Relaxed point defects in ScGeO3 (P-31m)

Each is one defect in a periodic cell, named by the atoms that it adds and removes. Nearby atoms may have rearranged, and its site needn't be the most stable one. Unless it was free, the lattice is the bulk crystal's, which may come from another functional.

O in place of one Sc atom (Ge16O49Sc15, charge -2, atomic moments summing to 0.7 μB), loosely relaxed in r2SCAN:
80
Lattice="-5.2346 -9.0666 0 -10.4692 0 0 0 0 -11.7993" pbc="T T T"
Sc -7.711 -7.537 -11.67
O -6.553 -5.038 -11.532
O -8.683 -3.102 -10.803
O -3.55 -3.125 -10.762
O -6.084 -1.563 -10.768
O -11.415 -7.685 -10.704
O -8.841 -6.086 -10.651
O -11.425 -4.544 -10.684
O -0.911 -1.546 -10.653
O -8.854 -0.041 -10.718
O -3.6 -0.015 -10.71
O -6.213 -7.751 -10.461
O -3.478 -5.999 -10.549
Ge -7.922 -4.613 -10.233
Ge -2.661 -4.54 -10.085
Ge -5.307 -0.075 -10.136
Ge -10.513 -0.089 -10.037
O -6.491 -4.315 -9.184
Ge -13.059 -4.524 -7.686
Ge -7.643 -4.511 -7.703
Ge -5.196 -0.064 -7.703
Ge -10.378 -0.034 -7.655
O -9.56 -7.665 -7.104
O -12.199 -5.999 -7.083
O -12.175 -3.081 -7.055
O -14.796 -7.629 -7.018
O -6.93 -6.004 -6.967
O -9.388 -4.541 -7.018
O -4.241 -4.538 -6.971
O -9.519 -1.475 -7.007
O -4.339 -1.496 -7.026
O -6.86 -0.03 -7.01
O -1.604 -0.032 -7.029
O -6.95 -3.074 -6.859
Sc -7.784 -7.587 -5.952
Sc -10.39 -6.064 -6.033
Sc -10.383 -3.052 -5.967
Sc -13.013 -7.564 -5.917
Sc -5.165 -6.071 -5.877
Sc -2.547 -1.535 -5.92
Sc -5.163 -3.032 -5.835
Sc -7.779 -1.51 -5.827
O -11.297 -4.574 -4.862
O -13.974 -9.056 -4.755
O -11.224 -7.6 -4.827
O -6.034 -7.638 -4.787
O -8.66 -6.052 -4.796
O -13.835 -6.012 -4.793
O -3.355 -3.089 -4.779
O -11.244 -1.505 -4.824
O -3.479 -0.014 -4.79
O -6.107 -4.57 -4.712
O -8.665 -3.079 -4.73
O -5.995 -1.453 -4.732
Ge -12.959 -4.559 -4.186
Ge -7.827 -4.582 -4.224
Ge -10.391 -9.038 -4.135
Ge -10.44 -0.041 -4.148
Ge -8.017 -4.368 -1.853
Ge -13.05 -4.506 -1.817
Ge -0.055 -0.05 -1.762
Ge -10.486 -9.038 -1.724
O -4.282 -4.408 -1.442
O -4.467 -7.668 -1.272
O -7.089 -2.963 -1.297
O -12.186 -8.994 -1.168
O -9.642 -4.559 -1.174
O -1.765 -3.037 -1.174
O -9.674 -1.52 -1.163
O -4.462 -1.493 -1.168
O -9.576 -7.609 -1.124
O -12.302 -5.984 -1.136
O -1.742 -0.009 -1.128
O -7.059 -5.702 -0.964
Sc -5.255 -3.27 -0.219
Sc -7.843 -1.432 -0.07
Sc -13.437 -7.401 -0.027
Sc -10.574 -6.156 -0.005
Sc -10.515 -3.04 -0.002
Sc -2.704 -1.53 -0.034

O in place of one Sc atom (Ge16O49Sc15, charge -4, atomic moments summing to 0.8 μB), loosely relaxed in r2SCAN:
80
Lattice="-5.2346 -9.0666 0 -10.4692 0 0 0 0 -11.7993" pbc="T T T"
Sc -7.203 -7.189 -11.79
Sc -7.72 -1.445 -11.783
O -14.187 -9.023 -10.831
O -8.585 -5.887 -10.822
O -3.438 -3.238 -10.843
O -8.776 -9.065 -10.645
O -11.309 -7.578 -10.622
O -11.274 -4.53 -10.617
O -8.761 -2.96 -10.607
O -0.924 -1.575 -10.613
O -6.099 -1.446 -10.599
O -13.747 -6.056 -10.181
O -6.212 -4.36 -10.157
Ge -10.467 -9.05 -10.116
O -6.248 -7.739 -10.132
Ge -12.957 -4.519 -10.018
Ge -7.941 -4.429 -10.005
Ge -10.538 -0.126 -10.01
Ge -10.466 -9.064 -7.704
Ge -2.604 -4.498 -7.656
Ge -10.449 -0.032 -7.65
Ge -7.891 -4.539 -7.646
O -12.148 -9.057 -7.018
O -9.617 -7.614 -7.014
O -4.4 -7.62 -7.01
O -12.249 -5.98 -7.02
O -7.023 -5.983 -7.001
O -9.569 -4.546 -6.986
O -4.289 -4.532 -7.008
O -7.02 -3.083 -7.015
O -1.771 -3.039 -6.997
O -9.602 -1.482 -6.991
O -4.406 -1.462 -7.018
O -1.673 -0.003 -7.007
Sc -13.092 -7.554 -5.906
Sc -7.849 -7.554 -5.892
Sc -10.471 -6.062 -5.903
Sc -5.237 -6.045 -5.898
Sc -10.471 -3.022 -5.907
Sc -5.237 -3.028 -5.901
Sc -7.839 -1.502 -5.904
Sc -2.635 -1.503 -5.902
O -8.795 -9.058 -4.781
O -11.323 -7.614 -4.787
O -6.071 -7.623 -4.79
O -13.918 -5.982 -4.798
O -8.695 -5.98 -4.781
O -11.369 -4.543 -4.822
O -6.187 -4.53 -4.794
O -3.451 -3.084 -4.792
O -8.704 -3.038 -4.813
O -6.069 -1.463 -4.782
O -0.872 -1.487 -4.814
O -8.801 -0.005 -4.794
Ge -13.046 -4.537 -4.159
Ge -0.025 -0.038 -4.151
Ge -10.478 -9.065 -4.096
Ge -7.873 -4.495 -4.149
Ge -7.986 -4.51 -1.788
Ge -12.994 -4.425 -1.8
Ge -10.406 -0.13 -1.793
Ge -10.479 -9.051 -1.681
O -14.694 -7.745 -1.672
O -4.255 -4.357 -1.661
O -7.184 -6.042 -1.621
O -9.628 -7.582 -1.181
O -9.668 -4.528 -1.187
O -1.71 -2.955 -1.195
O -9.55 -1.577 -1.188
O -4.386 -1.45 -1.189
O -12.169 -9.056 -1.147
O -6.757 -9.021 -0.97
O -12.351 -5.885 -0.984
O -7.034 -3.23 -0.965
Sc -13.725 -7.197 -0.019
Sc -10.468 -6.179 -0.003
O -5.225 -6.106 -0.005
Sc -5.234 -3.857 -0.009
Sc -10.471 -3.016 0.001
Sc -2.755 -1.444 -0.014

O in place of one Ge atom (Ge15O49Sc16, charge +2), loosely relaxed in r2SCAN:
80
Lattice="-5.2346 -9.0666 0 -10.4692 0 0 0 0 -11.7993" pbc="T T T"
Sc -10.501 -6.054 -11.768
Sc -5.266 -3.015 -11.767
Sc -13.098 -7.567 -11.698
Sc -7.863 -1.502 -11.7
O -8.661 -6.049 -10.702
O -3.479 -5.949 -10.664
O -6.166 -4.582 -10.667
O -11.399 -4.486 -10.666
O -8.712 -3.12 -10.665
O -3.424 -3.021 -10.704
O -3.548 -0.001 -10.747
O -6.106 -7.912 -10.587
O -11.291 -7.607 -10.644
O -6.057 -1.463 -10.645
O -0.87 -1.147 -10.588
O -8.627 -0.001 -10.583
O -0.274 0 -10.178
Ge -7.86 -4.576 -10.046
Ge -2.625 -4.493 -10.046
Ge -5.2 -0.002 -10.039
Ge -7.84 -4.546 -7.651
Ge -13.077 -4.519 -7.649
Ge -5.201 0 -7.65
Ge -15.678 -9.063 -7.217
O -4.361 -7.555 -7.167
O -9.599 -1.503 -7.163
O -1.707 0 -7.15
O -9.602 -7.606 -7.015
O -12.225 -5.981 -7.041
O -7.001 -5.998 -7.009
O -9.523 -4.531 -7.017
O -4.289 -4.533 -7.014
O -12.236 -3.066 -7.01
O -6.989 -3.083 -7.041
O -4.369 -1.459 -7.011
O -6.891 0.001 -7.042
Sc -13.034 -7.538 -5.942
Sc -7.865 -7.534 -5.885
Sc -10.454 -6.041 -5.901
Sc -5.228 -6.007 -5.898
Sc -10.462 -3.057 -5.901
Sc -5.22 -3.024 -5.896
Sc -7.8 -1.526 -5.943
Sc -2.631 -1.532 -5.883
O -14.064 -9.065 -4.91
O -6.029 -7.657 -4.857
O -11.265 -1.41 -4.853
O -8.769 -9.065 -4.759
O -11.31 -7.606 -4.794
O -13.916 -6.011 -4.782
O -8.682 -5.993 -4.763
O -11.39 -4.53 -4.774
O -6.157 -4.535 -4.772
O -8.681 -3.056 -4.786
O -3.446 -3.073 -4.76
O -6.078 -1.46 -4.791
Ge -13.08 -4.547 -4.156
Ge -7.847 -4.519 -4.155
Ge -5.235 0 -4.169
Ge -10.436 0 -4.117
Ge -5.317 -0.001 -1.77
Ge -13.068 -4.539 -1.743
Ge -7.834 -4.528 -1.745
Ge -10.464 0 -1.704
O -9.679 -7.606 -1.16
O -4.444 -1.463 -1.16
O -1.704 -0.001 -1.181
O -12.25 -5.988 -1.087
O -6.988 -6.008 -1.138
O -9.531 -4.549 -1.117
O -4.297 -4.521 -1.118
O -12.22 -3.059 -1.139
O -7.015 -3.08 -1.088
O -6.966 -0.001 -1.094
O -4.444 -7.633 -1
O -9.68 -1.434 -0.997
Sc -7.939 -7.564 -0.136
Sc -2.704 -1.505 -0.137
Sc -5.193 -5.98 -0.04
Sc -10.426 -3.089 -0.039

O in place of one Ge atom (Ge15O49Sc16, charge -2), loosely relaxed in r2SCAN:
80
Lattice="-5.2346 -9.0666 0 -10.4692 0 0 0 0 -11.7993" pbc="T T T"
Sc -10.462 -3.081 -11.713
Sc -7.817 -1.545 -11.702
Sc -13.023 -7.698 -11.648
Sc -7.808 -7.656 -11.637
Sc -5.166 -6.132 -11.643
Sc -2.527 -1.642 -11.648
O -11.151 -7.638 -10.696
O -8.684 -6.049 -10.667
O -11.364 -4.739 -10.692
O -6.134 -4.578 -10.669
O -8.646 -3.166 -10.668
O -3.522 -3.229 -10.694
O -5.93 -1.595 -10.68
O -13.872 -6.071 -10.593
O -11.488 -1.985 -10.573
O -8.274 -0.102 -10.578
O -3.509 -0.088 -10.592
O -6.198 -7.364 -10.142
Ge -13.022 -4.583 -10.073
Ge -7.816 -4.607 -10.073
Ge -5.22 -0.083 -10.07
O -5.574 -8.622 -9.649
Ge -5.36 -8.864 -7.833
Ge -10.504 -8.999 -7.68
Ge -7.883 -4.49 -7.682
Ge -2.658 -4.467 -7.684
O -9.741 -1.278 -7.222
O -6.99 -8.958 -7.074
O -4.458 -7.491 -7.099
O -9.577 -4.457 -7.063
O -7.061 -3.004 -7.072
O -12.193 -8.981 -7.048
O -9.676 -7.535 -7.035
O -12.286 -5.922 -7.027
O -7.053 -5.932 -7
O -4.341 -4.457 -7.038
O -1.835 -2.995 -7.047
O -4.436 -1.391 -7.023
Sc -10.515 -2.914 -6.003
Sc -7.931 -1.421 -6.011
Sc -13.146 -7.486 -5.942
Sc -7.896 -7.489 -5.891
Sc -10.516 -5.965 -5.911
Sc -5.277 -5.975 -5.905
Sc -5.286 -2.946 -5.916
Sc -2.654 -1.427 -5.931
O -14.081 -9.006 -4.827
O -8.84 -9.003 -4.804
O -11.363 -7.539 -4.79
O -6.11 -7.549 -4.755
O -8.749 -5.915 -4.798
O -3.495 -5.922 -4.811
O -6.215 -4.452 -4.807
O -11.439 -4.423 -4.837
O -8.737 -3 -4.836
O -3.501 -3 -4.789
O -6.163 -1.379 -4.835
O -0.868 -1.382 -4.815
Ge -10.532 -9.012 -4.154
Ge -2.646 -4.461 -4.157
Ge -5.268 -9.012 -4.106
Ge -7.9 -4.455 -4.15
Ge -13.058 -4.624 -1.746
Ge -7.789 -4.644 -1.724
Ge -5.176 -0.075 -1.742
Ge -10.432 -0.067 -1.613
O -12.201 -6.094 -1.217
O -9.485 -4.64 -1.182
O -12.225 -3.171 -1.153
O -6.949 -3.171 -1.18
O -4.333 -1.551 -1.207
O -9.506 -7.712 -1.133
O -6.952 -6.099 -1.071
O -4.278 -4.689 -1.131
O -9.587 -1.535 -1.096
O -6.849 -0.072 -1.144
O -14.862 -7.693 -0.947
O -1.607 -0.045 -0.935
Sc -10.433 -6.121 -0.12
Sc -5.195 -3.092 -0.113

O in place of one Ge atom (Ge15O49Sc16, charge -4), loosely relaxed in r2SCAN:
80
Lattice="-5.2346 -9.0666 0 -10.4692 0 0 0 0 -11.7993" pbc="T T T"
Sc -13.084 -7.599 -11.669
Sc -7.824 -7.526 -11.684
Sc -5.278 -6.052 -11.684
Sc -10.512 -3.014 -11.678
Sc -7.849 -1.468 -11.668
Sc -2.587 -1.54 -11.679
O -11.179 -7.545 -10.721
O -8.826 -5.909 -10.726
O -11.42 -4.69 -10.727
O -6.185 -4.377 -10.729
O -3.591 -3.159 -10.726
O -5.944 -1.521 -10.719
O -6.397 -7.055 -10.575
O -3.458 -5.975 -10.633
O -8.691 -3.092 -10.632
O -1.161 -2.01 -10.567
O -8.181 0 -10.564
O -3.566 0.001 -10.638
Ge -7.839 -4.568 -10.114
Ge -2.605 -4.501 -10.113
Ge -5.264 0.001 -10.11
O -5.274 -9.058 -9.379
Ge -10.483 -9.065 -7.693
Ge -5.245 -9.065 -7.734
Ge -7.846 -4.55 -7.695
Ge -2.613 -4.517 -7.695
O -9.629 -7.611 -7.04
O -12.252 -5.987 -7.045
O -7.018 -5.992 -6.995
O -9.533 -4.533 -7.042
O -4.3 -4.535 -7.041
O -7.016 -3.079 -7.048
O -1.784 -3.074 -6.999
O -4.396 -1.454 -7.039
O -6.915 0.001 -7.002
O -4.405 -7.62 -6.93
O -9.641 -1.445 -6.933
O -1.672 0 -6.911
Sc -13.112 -7.561 -5.909
Sc -7.841 -7.572 -5.891
Sc -5.232 -6.067 -5.902
Sc -10.474 -6.043 -5.927
Sc -10.467 -3 -5.908
Sc -5.239 -3.023 -5.928
Sc -7.878 -1.505 -5.912
Sc -2.607 -1.494 -5.894
O -11.311 -7.597 -4.797
O -8.712 -5.991 -4.79
O -3.457 -5.985 -4.796
O -11.401 -4.541 -4.799
O -6.168 -4.523 -4.798
O -8.692 -3.081 -4.8
O -3.476 -3.075 -4.792
O -6.078 -1.47 -4.797
O -3.57 0 -4.789
O -6.084 -7.595 -4.7
O -0.85 -1.474 -4.701
O -8.774 0 -4.712
Ge -7.852 -4.539 -4.149
Ge -2.616 -4.526 -4.148
Ge -10.469 -0.002 -4.063
Ge -5.256 -0.001 -4.146
Ge -7.859 -4.525 -1.76
Ge -2.622 -4.538 -1.76
Ge -5.239 0 -1.758
Ge -10.467 -0.001 -1.599
O -9.607 -7.598 -1.25
O -12.255 -6.023 -1.246
O -7.022 -5.979 -1.192
O -9.563 -4.516 -1.245
O -4.327 -4.548 -1.247
O -1.785 -3.086 -1.189
O -7.02 -3.042 -1.247
O -4.371 -1.467 -1.245
O -6.913 0 -1.18
O -4.4 -7.614 -1.02
O -9.635 -1.454 -1.016
O -1.673 -0.001 -1.018
Sc -10.475 -6.048 -0.184
Sc -5.239 -3.019 -0.183

O in place of one Ge atom (Ge15O49Sc16, charge +1, atomic moments summing to 0.9 μB), loosely relaxed in r2SCAN:
80
Lattice="-5.2346 -9.0666 0 -10.4692 0 0 0 0 -11.7993" pbc="T T T"
Sc -10.5 -6.041 -11.797
Sc -5.265 -3.027 -11.795
Sc -13.085 -7.599 -11.66
Sc -7.851 -1.468 -11.66
O -3.568 -0.001 -10.75
O -8.668 -6.033 -10.703
O -6.165 -4.584 -10.664
O -11.399 -4.484 -10.664
O -3.432 -3.035 -10.705
O -6.192 -7.866 -10.59
O -11.244 -7.576 -10.642
O -3.479 -5.954 -10.645
O -8.714 -3.115 -10.646
O -6.011 -1.492 -10.64
O -0.959 -1.198 -10.59
O -8.491 0 -10.584
O -0.356 -0.001 -10.17
Ge -7.858 -4.572 -10.055
Ge -2.623 -4.496 -10.056
Ge -5.213 -0.001 -10.05
Ge -13.076 -4.518 -7.653
Ge -7.842 -4.547 -7.654
Ge -5.211 0.001 -7.656
Ge -15.685 -9.064 -7.264
O -4.365 -7.559 -7.179
O -9.602 -1.504 -7.176
O -1.711 0 -7.157
O -9.61 -7.606 -7.017
O -12.23 -5.979 -7.034
O -7.001 -5.999 -7.01
O -9.523 -4.533 -7.016
O -4.289 -4.533 -7.017
O -12.234 -3.066 -7.012
O -6.995 -3.086 -7.036
O -4.376 -1.459 -7.015
O -6.896 0 -7.028
Sc -13.041 -7.538 -5.935
Sc -7.867 -7.538 -5.891
Sc -10.458 -6.042 -5.902
Sc -5.228 -6.01 -5.899
Sc -10.463 -3.055 -5.899
Sc -5.223 -3.023 -5.902
Sc -7.807 -1.527 -5.936
Sc -2.632 -1.528 -5.89
O -6.031 -7.659 -4.87
O -11.267 -1.409 -4.866
O -8.834 0.001 -4.915
O -11.312 -7.605 -4.794
O -13.918 -6.005 -4.783
O -8.683 -5.995 -4.768
O -11.393 -4.528 -4.774
O -6.159 -4.536 -4.774
O -8.682 -3.061 -4.784
O -3.447 -3.072 -4.769
O -6.079 -1.461 -4.793
O -3.539 0.001 -4.769
Ge -5.235 0 -4.164
Ge -13.083 -4.543 -4.146
Ge -7.848 -4.524 -4.145
Ge -10.441 0 -4.108
Ge -5.294 0 -1.763
Ge -13.07 -4.543 -1.731
Ge -7.835 -4.524 -1.731
Ge -10.452 0.001 -1.678
O -9.662 -7.595 -1.18
O -4.429 -1.472 -1.18
O -1.7 0 -1.181
O -12.238 -5.983 -1.101
O -6.992 -6.005 -1.131
O -4.297 -4.55 -1.111
O -9.531 -4.518 -1.111
O -12.225 -3.062 -1.133
O -7.003 -3.084 -1.101
O -6.939 -0.001 -1.105
O -4.419 -7.62 -1.03
O -9.656 -1.446 -1.027
Sc -7.929 -7.57 -0.107
Sc -2.696 -1.498 -0.111
Sc -5.197 -6.031 -0.007
Sc -10.431 -3.038 -0.008

O in place of one Ge atom (Ge15O49Sc16, charge -1, atomic moments summing to 0.9 μB), loosely relaxed in r2SCAN:
80
Lattice="-5.2346 -9.0666 0 -10.4692 0 0 0 0 -11.7993" pbc="T T T"
Sc -7.881 -7.62 -11.785
Sc -5.173 -6.056 -11.782
Sc -10.478 -3.037 -11.662
Sc -7.846 -1.516 -11.665
Sc -13.053 -7.664 -11.646
Sc -2.549 -1.599 -11.646
O -11.189 -7.611 -10.683
O -8.661 -6.058 -10.679
O -11.394 -4.683 -10.663
O -6.138 -4.6 -10.681
O -3.525 -3.188 -10.683
O -5.962 -1.545 -10.661
O -13.928 -6.042 -10.63
O -8.654 -3.151 -10.638
O -3.518 -0.029 -10.633
O -11.482 -1.856 -10.535
O -8.369 -0.055 -10.536
O -6.157 -7.47 -10.071
Ge -13.07 -4.576 -10.061
Ge -7.818 -4.604 -10.066
Ge -5.216 -0.04 -10.061
O -5.487 -8.636 -9.72
Ge -5.308 -8.942 -7.777
Ge -10.489 -9.02 -7.673
Ge -7.866 -4.514 -7.676
Ge -2.651 -4.497 -7.673
O -9.695 -1.349 -7.225
O -6.968 -8.995 -7.134
O -4.433 -7.529 -7.136
O -9.559 -4.489 -7.059
O -7.042 -3.033 -7.064
O -1.817 -3.026 -7.052
O -12.177 -9.01 -7.048
O -9.654 -7.56 -7.034
O -7.034 -5.959 -7.006
O -12.272 -5.949 -7.029
O -4.332 -4.49 -7.031
O -4.423 -1.416 -7.03
Sc -10.501 -2.959 -5.991
Sc -7.898 -1.455 -5.991
Sc -13.12 -7.513 -5.94
Sc -7.88 -7.513 -5.906
Sc -10.498 -5.994 -5.911
Sc -5.263 -6.001 -5.906
Sc -5.269 -2.975 -5.913
Sc -2.644 -1.463 -5.941
O -14.07 -9.031 -4.839
O -8.821 -9.03 -4.809
O -11.348 -7.566 -4.795
O -6.091 -7.588 -4.782
O -8.724 -5.946 -4.796
O -3.479 -5.949 -4.805
O -11.424 -4.456 -4.829
O -6.2 -4.486 -4.8
O -8.725 -3.025 -4.835
O -3.482 -3.023 -4.796
O -6.139 -1.408 -4.827
O -0.855 -1.404 -4.836
Ge -10.511 -9.034 -4.165
Ge -7.888 -4.478 -4.156
Ge -2.634 -4.484 -4.164
Ge -5.253 -9.043 -4.12
Ge -13.047 -4.58 -1.747
Ge -7.828 -4.581 -1.728
Ge -5.221 -0.062 -1.747
Ge -10.435 -0.067 -1.637
O -9.564 -7.67 -1.156
O -12.227 -6.058 -1.176
O -4.286 -4.624 -1.154
O -4.354 -1.512 -1.174
O -6.976 -6.061 -1.119
O -9.507 -4.595 -1.134
O -12.227 -3.133 -1.117
O -6.977 -3.131 -1.138
O -9.6 -1.519 -1.066
O -6.883 -0.049 -1.115
O -14.885 -7.683 -0.958
O -1.615 -0.023 -0.956
Sc -10.469 -6.075 -0.077
Sc -5.217 -3.043 -0.075

O in place of one Ge atom (Ge15O49Sc16, charge -3, atomic moments summing to 0.9 μB), loosely relaxed in r2SCAN:
80
Lattice="-5.2346 -9.0666 0 -10.4692 0 0 0 0 -11.7993" pbc="T T T"
Sc -13.082 -7.655 -11.666
Sc -7.828 -7.58 -11.67
Sc -10.505 -3.038 -11.686
Sc -2.571 -1.579 -11.669
Sc -7.843 -1.521 -11.714
Sc -5.27 -6.115 -11.649
O -11.2 -7.594 -10.708
O -8.793 -5.963 -10.696
O -11.409 -4.694 -10.696
O -6.173 -4.459 -10.7
O -3.554 -3.186 -10.697
O -8.68 -3.124 -10.653
O -5.959 -1.558 -10.705
O -13.92 -6.034 -10.617
O -11.539 -1.916 -10.588
O -8.261 -0.077 -10.574
O -3.562 -0.042 -10.625
O -6.356 -7.212 -10.494
Ge -13.073 -4.559 -10.091
Ge -7.841 -4.586 -10.098
Ge -5.261 -0.042 -10.1
O -5.123 -8.75 -9.453
Ge -10.501 -9.036 -7.689
Ge -5.246 -8.977 -7.726
Ge -7.853 -4.521 -7.694
Ge -2.63 -4.509 -7.683
O -9.543 -4.501 -7.05
O -7.031 -3.045 -7.051
O -9.657 -1.387 -7.068
O -12.171 -9.023 -7.009
O -6.923 -9.02 -7.046
O -9.646 -7.58 -7.047
O -4.409 -7.563 -6.955
O -12.264 -5.966 -7.021
O -7.016 -5.959 -6.998
O -4.312 -4.505 -7.026
O -1.795 -3.045 -7.033
O -4.412 -1.426 -7.042
Sc -13.112 -7.525 -5.881
Sc -7.857 -7.532 -5.916
Sc -10.483 -6.011 -5.922
Sc -5.246 -6.018 -5.876
Sc -10.481 -2.97 -5.949
Sc -5.252 -2.988 -5.922
Sc -7.887 -1.47 -5.934
Sc -2.622 -1.468 -5.938
O -14.04 -9.049 -4.752
O -8.804 -9.04 -4.816
O -11.312 -7.571 -4.783
O -8.713 -5.961 -4.807
O -3.467 -5.949 -4.782
O -11.411 -4.487 -4.815
O -6.187 -4.483 -4.792
O -8.712 -3.046 -4.814
O -3.471 -3.033 -4.8
O -6.101 -1.428 -4.813
O -0.855 -1.425 -4.786
O -6.102 -7.584 -4.736
Ge -10.485 -9.045 -4.147
Ge -5.255 -9.047 -4.074
Ge -7.874 -4.503 -4.143
Ge -2.62 -4.484 -4.142
Ge -13.089 -4.579 -1.74
Ge -7.847 -4.578 -1.746
Ge -5.22 -0.038 -1.749
Ge -10.475 -0.035 -1.606
O -9.594 -7.642 -1.198
O -12.251 -6.058 -1.214
O -9.546 -4.569 -1.215
O -4.315 -4.613 -1.186
O -12.252 -3.127 -1.155
O -6.995 -3.104 -1.22
O -4.369 -1.51 -1.224
O -6.898 -0.038 -1.167
O -7.011 -6.028 -1.143
O -9.627 -1.495 -1.064
O -14.874 -7.657 -1.003
O -1.68 -0.029 -1.02
Sc -10.472 -6.08 -0.143
Sc -5.223 -3.065 -0.143
